Relaxed structures from a DFT study of the reaction CH3* + H* → CH2* + H2(g) (elimination from an adsorbed fragment; the group's H leaves with the other site's H) at an atom of a step's edge and the lower terrace's nearest (C-CH3 and Si-H) on otherwise H-covered 4H-SiC(0001) with bilayer steps

They can include metastable forms and reference structures, such as a clean host or a free molecule. Learned potentials proposed many of the starting structures, and made any amorphous part.

A slab (C81H66Si80), relaxed in r2SCAN+rVV10 with the first 96 atoms held:
227
Lattice="12.2996 0 0 0 21.3035 0 0 0 22.5" pbc="T T F"
H 0 1.775 6
H 3.075 1.775 6
H 6.15 1.775 6
H 9.225 1.775 6
H 1.537 4.438 6
H 4.612 4.438 6
H 7.687 4.438 6
H 10.762 4.438 6
H 0 7.101 6
H 3.075 7.101 6
H 6.15 7.101 6
H 9.225 7.101 6
H 1.537 9.764 6
H 4.612 9.764 6
H 7.687 9.764 6
H 10.762 9.764 6
H 0 12.427 6
H 3.075 12.427 6
H 6.15 12.427 6
H 9.225 12.427 6
H 1.537 15.09 6
H 4.612 15.09 6
H 7.687 15.09 6
H 10.762 15.09 6
H 0 17.753 6
H 3.075 17.753 6
H 6.15 17.753 6
H 9.225 17.753 6
H 1.537 20.416 6
H 4.612 20.416 6
H 7.687 20.416 6
H 10.762 20.416 6
C 0 1.775 7.08
C 3.075 1.775 7.08
C 6.15 1.775 7.08
C 9.225 1.775 7.08
C 1.537 4.438 7.08
C 4.612 4.438 7.08
C 7.687 4.438 7.08
C 10.762 4.438 7.08
C 0 7.101 7.08
C 3.075 7.101 7.08
C 6.15 7.101 7.08
C 9.225 7.101 7.08
C 1.537 9.764 7.08
C 4.612 9.764 7.08
C 7.687 9.764 7.08
C 10.762 9.764 7.08
C 0 12.427 7.08
C 3.075 12.427 7.08
C 6.15 12.427 7.08
C 9.225 12.427 7.08
C 1.537 15.09 7.08
C 4.612 15.09 7.08
C 7.687 15.09 7.08
C 10.762 15.09 7.08
C 0 17.753 7.08
C 3.075 17.753 7.08
C 6.15 17.753 7.08
C 9.225 17.753 7.08
C 1.537 20.416 7.08
C 4.612 20.416 7.08
C 7.687 20.416 7.08
C 10.762 20.416 7.08
Si 0 0 7.707
Si 3.075 0 7.707
Si 6.15 0 7.707
Si 9.225 0 7.707
Si 1.537 2.663 7.707
Si 4.612 2.663 7.707
Si 7.687 2.663 7.707
Si 10.762 2.663 7.707
Si 0 5.326 7.707
Si 3.075 5.326 7.707
Si 6.15 5.326 7.707
Si 9.225 5.326 7.707
Si 1.537 7.989 7.707
Si 4.612 7.989 7.707
Si 7.687 7.989 7.707
Si 10.762 7.989 7.707
Si 0 10.652 7.707
Si 3.075 10.652 7.707
Si 6.15 10.652 7.707
Si 9.225 10.652 7.707
Si 1.537 13.315 7.707
Si 4.612 13.315 7.707
Si 7.687 13.315 7.707
Si 10.762 13.315 7.707
Si 0 15.978 7.707
Si 3.075 15.978 7.707
Si 6.15 15.978 7.707
Si 9.225 15.978 7.707
Si 1.537 18.641 7.707
Si 4.612 18.641 7.707
Si 7.687 18.641 7.707
Si 10.762 18.641 7.707
C 0 0.004 9.545
C 3.075 0.003 9.546
C 6.15 0.003 9.546
C 9.225 0.004 9.545
C 1.538 2.646 9.578
C 4.612 2.645 9.577
C 7.687 2.646 9.578
C 10.762 2.647 9.578
C 0 5.295 9.601
C 3.076 5.293 9.598
C 6.149 5.293 9.598
C 9.224 5.295 9.601
C 1.538 7.967 9.603
C 4.612 7.985 9.623
C 7.686 7.967 9.603
C 10.762 7.966 9.603
C 0.001 10.643 9.611
C 9.224 10.643 9.611
C 3.075 10.652 9.622
C 6.15 10.652 9.622
C 1.528 13.328 9.581
C 4.612 13.325 9.592
C 7.697 13.328 9.581
C 10.762 13.32 9.596
C 3.074 15.995 9.6
C 6.151 15.995 9.6
C 9.226 15.996 9.6
C 12.298 15.996 9.6
C 1.537 18.675 9.649
C 4.612 18.675 9.649
C 7.688 18.676 9.649
C 10.762 18.676 9.649
Si 0 1.753 10.172
Si 3.075 1.752 10.171
Si 6.15 1.752 10.171
Si 9.225 1.753 10.172
Si 1.538 4.397 10.228
Si 4.612 4.395 10.227
Si 7.687 4.397 10.228
Si 10.762 4.398 10.23
Si 0 7.064 10.234
Si 3.076 7.062 10.231
Si 6.149 7.062 10.231
Si 9.224 7.064 10.233
Si 1.54 9.743 10.249
Si 7.685 9.743 10.249
Si 10.762 9.743 10.245
Si 0.001 12.429 10.203
Si 3.062 12.446 10.191
Si 6.163 12.446 10.191
Si 9.224 12.429 10.203
Si 1.535 15.102 10.21
Si 4.612 15.103 10.214
Si 7.69 15.102 10.21
Si 10.762 15.101 10.214
Si -0.001 17.772 10.244
Si 3.074 17.771 10.244
Si 6.15 17.771 10.244
Si 9.225 17.772 10.244
Si 4.612 9.771 10.301
Si 1.537 20.494 10.256
Si 4.612 20.494 10.256
Si 7.688 20.494 10.256
Si 10.762 20.494 10.256
H 0.011 12.466 11.696
H 9.214 12.466 11.696
H 3.004 12.552 11.668
H 6.222 12.552 11.668
H 1.535 15.085 11.7
H 4.613 15.092 11.704
H 7.69 15.085 11.7
H 10.762 15.093 11.704
H 0 17.736 11.736
H 3.075 17.736 11.736
H 6.15 17.736 11.736
H 9.225 17.737 11.736
C -0.001 1.58 12.047
C 3.074 1.579 12.047
C 6.15 1.579 12.047
C 9.226 1.58 12.047
C 1.535 4.281 12.115
C 4.612 4.278 12.114
C 7.69 4.281 12.115
C 10.762 4.286 12.117
C 0 6.983 12.121
C 3.071 6.96 12.112
C 6.154 6.96 12.112
C 9.225 6.984 12.121
C 1.544 9.617 12.125
C 7.68 9.617 12.125
C 10.762 9.629 12.121
C 4.612 9.647 12.214
Si 1.537 0.512 12.346
Si 4.612 0.512 12.346
Si 7.688 0.512 12.346
Si 10.762 0.511 12.345
H 10.762 10.642 12.547
H 1.551 10.627 12.558
H 7.674 10.627 12.558
Si 3.074 3.353 12.717
Si 6.151 3.353 12.718
Si 9.226 3.354 12.718
Si 12.298 3.354 12.718
Si 1.533 6.068 12.731
Si 4.612 6.065 12.728
Si 7.692 6.068 12.731
Si 10.762 6.078 12.734
Si 3.071 8.717 12.752
Si 6.154 8.717 12.752
Si 0 8.76 12.752
Si 9.224 8.76 12.752
H 3.736 11.527 13.026
H 5.482 11.532 13.021
C 4.612 10.894 13.156
H 1.536 21.193 13.696
H 4.612 21.194 13.697
H 7.688 21.194 13.697
H 10.763 21.192 13.696
H -0.001 3.343 14.208
H 3.074 3.344 14.208
H 6.151 3.344 14.208
H 9.225 3.343 14.208
H 1.537 6.079 14.223
H 4.613 6.084 14.22
H 7.688 6.08 14.223
H 10.762 6.086 14.225
H 3.054 8.703 14.244
H 6.171 8.703 14.244
H 9.228 8.763 14.242
H 12.297 8.764 14.242
H 4.615 10.56 14.198

A slab (C81H64Si80), relaxed in r2SCAN+rVV10 with the first 96 atoms held:
225
Lattice="12.2996 0 0 0 21.3035 0 0 0 22.5" pbc="T T F"
H 0 1.775 6
H 3.075 1.775 6
H 6.15 1.775 6
H 9.225 1.775 6
H 1.537 4.438 6
H 4.612 4.438 6
H 7.687 4.438 6
H 10.762 4.438 6
H 0 7.101 6
H 3.075 7.101 6
H 6.15 7.101 6
H 9.225 7.101 6
H 1.537 9.764 6
H 4.612 9.764 6
H 7.687 9.764 6
H 10.762 9.764 6
H 0 12.427 6
H 3.075 12.427 6
H 6.15 12.427 6
H 9.225 12.427 6
H 1.537 15.09 6
H 4.612 15.09 6
H 7.687 15.09 6
H 10.762 15.09 6
H 0 17.753 6
H 3.075 17.753 6
H 6.15 17.753 6
H 9.225 17.753 6
H 1.537 20.416 6
H 4.612 20.416 6
H 7.687 20.416 6
H 10.762 20.416 6
C 0 1.775 7.08
C 3.075 1.775 7.08
C 6.15 1.775 7.08
C 9.225 1.775 7.08
C 1.537 4.438 7.08
C 4.612 4.438 7.08
C 7.687 4.438 7.08
C 10.762 4.438 7.08
C 0 7.101 7.08
C 3.075 7.101 7.08
C 6.15 7.101 7.08
C 9.225 7.101 7.08
C 1.537 9.764 7.08
C 4.612 9.764 7.08
C 7.687 9.764 7.08
C 10.762 9.764 7.08
C 0 12.427 7.08
C 3.075 12.427 7.08
C 6.15 12.427 7.08
C 9.225 12.427 7.08
C 1.537 15.09 7.08
C 4.612 15.09 7.08
C 7.687 15.09 7.08
C 10.762 15.09 7.08
C 0 17.753 7.08
C 3.075 17.753 7.08
C 6.15 17.753 7.08
C 9.225 17.753 7.08
C 1.537 20.416 7.08
C 4.612 20.416 7.08
C 7.687 20.416 7.08
C 10.762 20.416 7.08
Si 0 0 7.707
Si 3.075 0 7.707
Si 6.15 0 7.707
Si 9.225 0 7.707
Si 1.537 2.663 7.707
Si 4.612 2.663 7.707
Si 7.687 2.663 7.707
Si 10.762 2.663 7.707
Si 0 5.326 7.707
Si 3.075 5.326 7.707
Si 6.15 5.326 7.707
Si 9.225 5.326 7.707
Si 1.537 7.989 7.707
Si 4.612 7.989 7.707
Si 7.687 7.989 7.707
Si 10.762 7.989 7.707
Si 0 10.652 7.707
Si 3.075 10.652 7.707
Si 6.15 10.652 7.707
Si 9.225 10.652 7.707
Si 1.537 13.315 7.707
Si 4.612 13.315 7.707
Si 7.687 13.315 7.707
Si 10.762 13.315 7.707
Si 0 15.978 7.707
Si 3.075 15.978 7.707
Si 6.15 15.978 7.707
Si 9.225 15.978 7.707
Si 1.537 18.641 7.707
Si 4.612 18.641 7.707
Si 7.687 18.641 7.707
Si 10.762 18.641 7.707
C 3.073 0.015 9.548
C 6.146 0.016 9.548
C 9.221 0.013 9.549
C 12.297 0.013 9.549
C 3.049 10.59 9.545
C 1.531 2.658 9.579
C 4.607 2.664 9.58
C 7.68 2.664 9.581
C 10.755 2.656 9.579
C 3.063 5.306 9.602
C 6.14 5.318 9.609
C 9.213 5.308 9.602
C 12.286 5.299 9.6
C 1.515 7.959 9.596
C 4.6 7.96 9.588
C 7.674 7.981 9.602
C 10.746 7.973 9.601
C 6.138 10.648 9.593
C 12.28 10.643 9.601
C 9.214 10.653 9.603
C 4.642 13.296 9.619
C 7.723 13.332 9.571
C 10.788 13.321 9.594
C 0.021 15.979 9.602
C 3.085 15.986 9.601
C 6.154 15.989 9.602
C 9.236 15.998 9.6
C 1.612 13.265 9.696
C 1.541 18.678 9.652
C 4.614 18.68 9.651
C 7.688 18.68 9.652
C 10.768 18.678 9.652
Si 3.07 1.768 10.173
Si 6.143 1.77 10.174
Si 9.216 1.768 10.173
Si 12.293 1.766 10.172
Si 1.526 4.411 10.23
Si 4.602 4.419 10.234
Si 7.672 4.421 10.235
Si 10.747 4.409 10.23
Si 3.055 7.076 10.228
Si 6.13 7.095 10.239
Si 9.205 7.079 10.233
Si 12.277 7.066 10.23
Si 1.503 9.732 10.215
Si 4.578 9.733 10.172
Si 10.74 9.748 10.24
Si 7.671 9.76 10.23
Si 0.016 12.416 10.227
Si 6.208 12.434 10.187
Si 9.245 12.436 10.196
Si 1.564 15.08 10.24
Si 4.619 15.086 10.218
Si 7.7 15.101 10.208
Si 10.775 15.099 10.213
Si 0.008 17.765 10.245
Si 3.08 17.768 10.245
Si 6.151 17.771 10.246
Si 9.229 17.775 10.246
Si 3.217 12.261 10.327
Si 1.536 20.504 10.261
Si 4.61 20.505 10.262
Si 7.683 20.505 10.262
Si 10.76 20.504 10.262
H 12.25 12.425 11.72
H 6.358 12.496 11.661
H 9.233 12.479 11.688
H 1.557 15.141 11.731
H 4.611 15.091 11.711
H 7.697 15.078 11.698
H 10.771 15.091 11.704
H 0.005 17.728 11.737
H 3.079 17.731 11.737
H 6.151 17.734 11.737
H 9.227 17.737 11.738
C 3.065 1.614 12.05
C 12.288 1.61 12.049
C 4.419 9.912 12.015
C 6.136 1.618 12.05
C 9.206 1.617 12.051
C 1.518 4.322 12.119
C 4.591 4.343 12.123
C 10.734 4.314 12.118
C 7.65 4.351 12.125
C 3.037 7.048 12.115
C 9.18 7.027 12.121
C 12.255 6.999 12.116
C 6.076 7.13 12.132
C 1.44 9.647 12.087
C 7.634 9.712 12.106
C 10.703 9.651 12.116
C 3.914 11.467 12.146
Si 1.528 0.543 12.35
Si 4.602 0.545 12.351
Si 7.672 0.545 12.351
Si 10.747 0.547 12.352
H 1.379 10.663 12.494
H 7.713 10.743 12.478
H 10.725 10.668 12.531
H 4.713 12.112 12.503
Si 3.059 3.396 12.721
Si 6.124 3.402 12.723
Si 9.192 3.401 12.722
Si 12.279 3.389 12.72
Si 1.506 6.119 12.732
Si 10.717 6.106 12.734
Si 4.574 6.154 12.737
Si 7.623 6.169 12.739
Si 9.155 8.806 12.746
Si 12.232 8.771 12.737
Si 3.009 8.852 12.699
Si 6.009 9.001 12.715
H 3.137 11.536 12.911
H 1.529 21.229 13.703
H 4.603 21.231 13.704
H 7.672 21.231 13.704
H 10.746 21.233 13.704
H 3.057 3.377 14.211
H 6.124 3.378 14.213
H 9.194 3.382 14.212
H 12.278 3.374 14.21
H 1.511 6.128 14.223
H 4.568 6.145 14.228
H 10.719 6.114 14.225
H 7.626 6.164 14.23
H 9.153 8.808 14.237
H 12.256 8.782 14.228
H 3.065 8.885 14.189
H 5.966 9.009 14.203
